Relaxed structures: P63/mmc Hf(0001) on P-3m1 La2O3(0001)

13 cells of Hf(0001) on 9 of La2O3(0001), with [52-70] along [11-20]; the film is strained by +2.6% and +2.6% in the plane and −0.9% along its normal. The learned potential PET-MAD placed the film on the substrate, for up to three pairs of terminations. DFT then relaxed up to 6 Å on each side of the interface, with the rest of the substrate held and the rest of the film rigid, and the same atoms of each slab alone.

The interface (Hf65La54O81), relaxed in r2SCAN+rVV10:
200
Lattice="11.7723 0 0 -5.8861 10.1951 0 0 0 43.2" pbc="T T F"
O -0.001 2.262 7.294
O 3.923 2.262 7.294
O 7.847 2.262 7.294
O -1.963 5.66 7.294
O 1.961 5.66 7.294
O 5.885 5.66 7.294
O -3.925 9.059 7.294
O -0.001 9.059 7.294
O 3.923 9.059 7.294
La 1.959 1.127 7.922
La 5.883 1.127 7.922
La 9.807 1.127 7.922
La -0.003 4.525 7.922
La 3.921 4.525 7.922
La 7.845 4.525 7.922
La -1.965 7.924 7.922
La 1.959 7.924 7.922
La 5.883 7.924 7.922
O 0.003 0.007 9.457
O 3.927 0.007 9.457
O 7.851 0.007 9.457
O -1.959 3.405 9.457
O 1.965 3.405 9.457
O 5.889 3.405 9.457
O -3.921 6.803 9.457
O 0.003 6.803 9.457
O 3.927 6.803 9.457
La -0.003 2.263 10.952
La 3.921 2.263 10.952
La 7.846 2.263 10.952
La -1.965 5.662 10.952
La 1.959 5.662 10.952
La 5.883 5.662 10.952
La -3.927 9.06 10.952
La -0.003 9.06 10.952
La 3.921 9.06 10.952
O 1.964 1.134 11.625
O 5.888 1.134 11.625
O 9.812 1.134 11.625
O 0.002 4.532 11.625
O 3.926 4.532 11.625
O 7.85 4.532 11.625
O -1.96 7.931 11.625
O 1.964 7.931 11.625
O 5.888 7.931 11.625
O 0 2.266 13.391
O 3.924 2.266 13.391
O 7.848 2.266 13.391
O -1.962 5.664 13.391
O 1.962 5.664 13.391
O 5.886 5.664 13.391
O -3.924 9.062 13.391
O 0 9.062 13.391
O 3.924 9.062 13.391
La 1.962 1.133 14.049
La 5.886 1.133 14.049
La 9.81 1.133 14.049
La 0 4.531 14.049
La 3.924 4.531 14.049
La 7.848 4.531 14.049
La -1.962 7.929 14.049
La 1.962 7.929 14.049
La 5.886 7.929 14.049
O 0 0 15.54
O 3.924 0 15.54
O 7.848 0 15.54
O -1.962 3.398 15.54
O 1.962 3.398 15.54
O 5.886 3.398 15.54
O -3.924 6.797 15.54
O 0 6.797 15.54
O 3.924 6.797 15.54
La 0 2.266 17.03
La 3.924 2.266 17.03
La 7.848 2.266 17.03
La -1.962 5.664 17.03
La 1.962 5.664 17.03
La 5.886 5.664 17.03
La -3.924 9.062 17.03
La 0 9.062 17.03
La 3.924 9.062 17.03
O 1.962 1.133 17.688
O 5.886 1.133 17.688
O 9.81 1.133 17.688
O 0 4.531 17.688
O 3.924 4.531 17.688
O 7.848 4.531 17.688
O -1.962 7.929 17.688
O 1.962 7.929 17.688
O 5.886 7.929 17.688
O -0.018 2.25 19.434
O 3.92 2.301 19.523
O 7.858 2.255 19.452
O -1.988 5.681 19.493
O 1.967 5.66 19.525
O 5.894 5.66 19.455
O 0.027 9.038 19.452
O -3.957 9.059 19.465
O 3.932 9.052 19.464
La 1.945 1.124 20.111
La 5.899 1.103 20.111
La 9.814 1.125 20.134
La 3.958 4.575 20.123
La 1.992 7.949 20.127
La -1.968 7.981 20.144
La -0.039 4.503 20.156
La 7.845 4.507 20.17
La 5.873 7.907 20.152
O -1.955 10.161 21.456
O 4.006 6.753 21.625
O 1.986 10.181 21.649
O 11.715 0.068 21.704
O 1.673 3.381 21.7
O 6.08 3.387 21.662
O 9.793 3.4 21.732
O -0.117 6.673 21.782
O -3.936 6.839 21.798
La 3.985 2.19 22.848
La 2.049 5.762 22.979
La -0.008 2.134 23.119
La 7.882 2.135 23.072
La -2.04 5.882 23.138
La 0.213 8.971 23.12
La -4.107 9.077 23.125
La 3.855 8.991 23.17
La 5.786 5.745 23.264
O 3.82 4.356 23.577
O 5.835 1.14 23.734
O 2.157 1.097 23.753
O -1.983 8.267 23.936
O 5.714 8.104 24.632
O 9.431 0.74 24.733
O 2.239 7.715 24.676
O 1.44 4.562 24.943
O 7.869 5.987 24.975
Hf 3.477 4.103 25.678
Hf 2.366 1.007 25.825
Hf 5.658 1.498 25.797
Hf 11.12 0.02 25.934
Hf -1.428 8.537 25.917
Hf 1.021 6.407 26.005
Hf 4.206 7.137 25.959
Hf -4.423 7.725 26.045
Hf 2.044 9.503 25.96
Hf 8.908 2.348 26.116
Hf 0.272 3.324 26.191
Hf 6.634 4.62 26.178
Hf -2.116 5.443 26.248
Hf 4.257 0.285 28.447
Hf 2.892 5.757 28.427
Hf 3.816 8.942 28.413
Hf -4.767 9.709 28.444
Hf 7.399 1.085 28.457
Hf 10.636 1.803 28.468
Hf 2.063 2.656 28.481
Hf 5.114 3.368 28.46
Hf 8.366 4.152 28.536
Hf -0.212 5.048 28.526
Hf 6.052 6.566 28.469
Hf -2.585 7.337 28.508
Hf 0.644 8.166 28.455
Hf 11.06 0.021 30.929
Hf 2.458 0.805 30.929
Hf 5.627 1.589 30.929
Hf 8.796 2.373 30.929
Hf 0.194 3.158 30.929
Hf 3.363 3.942 30.929
Hf 6.532 4.726 30.929
Hf -2.07 5.511 30.929
Hf 1.099 6.295 30.929
Hf 4.269 7.079 30.929
Hf -4.334 7.863 30.929
Hf -1.165 8.647 30.929
Hf 2.005 9.432 30.929
Hf 4.269 0.281 33.474
Hf 7.439 1.066 33.474
Hf 10.608 1.85 33.474
Hf 2.005 2.634 33.474
Hf 5.175 3.419 33.474
Hf 8.344 4.203 33.474
Hf -0.259 4.987 33.474
Hf 2.911 5.771 33.474
Hf 6.08 6.555 33.474
Hf -2.523 7.34 33.474
Hf 0.647 8.124 33.474
Hf 3.816 8.908 33.474
Hf -4.787 9.692 33.474
Hf 11.06 0.018 35.859
Hf 2.457 0.802 35.859
Hf 5.627 1.586 35.859
Hf 8.796 2.371 35.859
Hf 0.193 3.155 35.859
Hf 3.363 3.939 35.859
Hf 6.532 4.723 35.859
Hf -2.071 5.508 35.859
Hf 1.099 6.292 35.859
Hf 4.268 7.076 35.859
Hf -4.335 7.86 35.859
Hf -1.165 8.645 35.859
Hf 2.004 9.429 35.859

The strained slab of P63/mmc Hf(0001) alone (Hf65), relaxed in r2SCAN+rVV10:
65
Lattice="11.7723 0 0 -5.8861 10.1951 0 0 0 23.04" pbc="T T F"
Hf 2.393 0.767 6.668
Hf 5.561 1.552 6.668
Hf 8.731 2.337 6.668
Hf 0.128 3.12 6.668
Hf 3.297 3.904 6.669
Hf 6.468 4.688 6.668
Hf -2.138 5.473 6.668
Hf 1.034 6.258 6.668
Hf 4.202 7.043 6.668
Hf -4.399 7.825 6.667
Hf -1.231 8.61 6.669
Hf 1.941 9.392 6.669
Hf 5.108 10.176 6.669
Hf 4.205 0.243 9.001
Hf 7.374 1.026 9
Hf 10.543 1.811 9
Hf 1.94 2.595 9.001
Hf 5.11 3.38 9.001
Hf 8.279 4.163 9.001
Hf -0.324 4.948 9
Hf 2.846 5.732 9.001
Hf 6.016 6.516 9
Hf -2.587 7.3 9.001
Hf 0.582 8.085 9.001
Hf 3.752 8.869 9.002
Hf -4.851 9.653 9.001
Hf 2.404 0.76 11.518
Hf 5.574 1.545 11.518
Hf 8.743 2.329 11.518
Hf 0.141 3.113 11.518
Hf 3.31 3.897 11.518
Hf 6.479 4.682 11.518
Hf -2.123 5.466 11.518
Hf 1.046 6.25 11.518
Hf 4.216 7.034 11.518
Hf -4.387 7.819 11.518
Hf -1.218 8.603 11.518
Hf 1.952 9.387 11.518
Hf 5.121 10.171 11.518
Hf 4.216 0.237 14.064
Hf 7.385 1.021 14.064
Hf 10.555 1.805 14.064
Hf 1.952 2.59 14.064
Hf 5.122 3.374 14.064
Hf 8.291 4.158 14.064
Hf -0.312 4.942 14.064
Hf 2.858 5.727 14.064
Hf 6.027 6.511 14.064
Hf -2.576 7.295 14.064
Hf 0.594 8.079 14.064
Hf 3.763 8.864 14.064
Hf -4.84 9.648 14.064
Hf 2.404 0.757 16.448
Hf 5.574 1.542 16.448
Hf 8.743 2.326 16.448
Hf 0.14 3.11 16.448
Hf 3.31 3.894 16.448
Hf 6.479 4.679 16.448
Hf -2.124 5.463 16.448
Hf 1.046 6.247 16.448
Hf 4.215 7.031 16.448
Hf -4.388 7.816 16.448
Hf -1.218 8.6 16.448
Hf 1.951 9.384 16.448
Hf 5.121 10.168 16.448
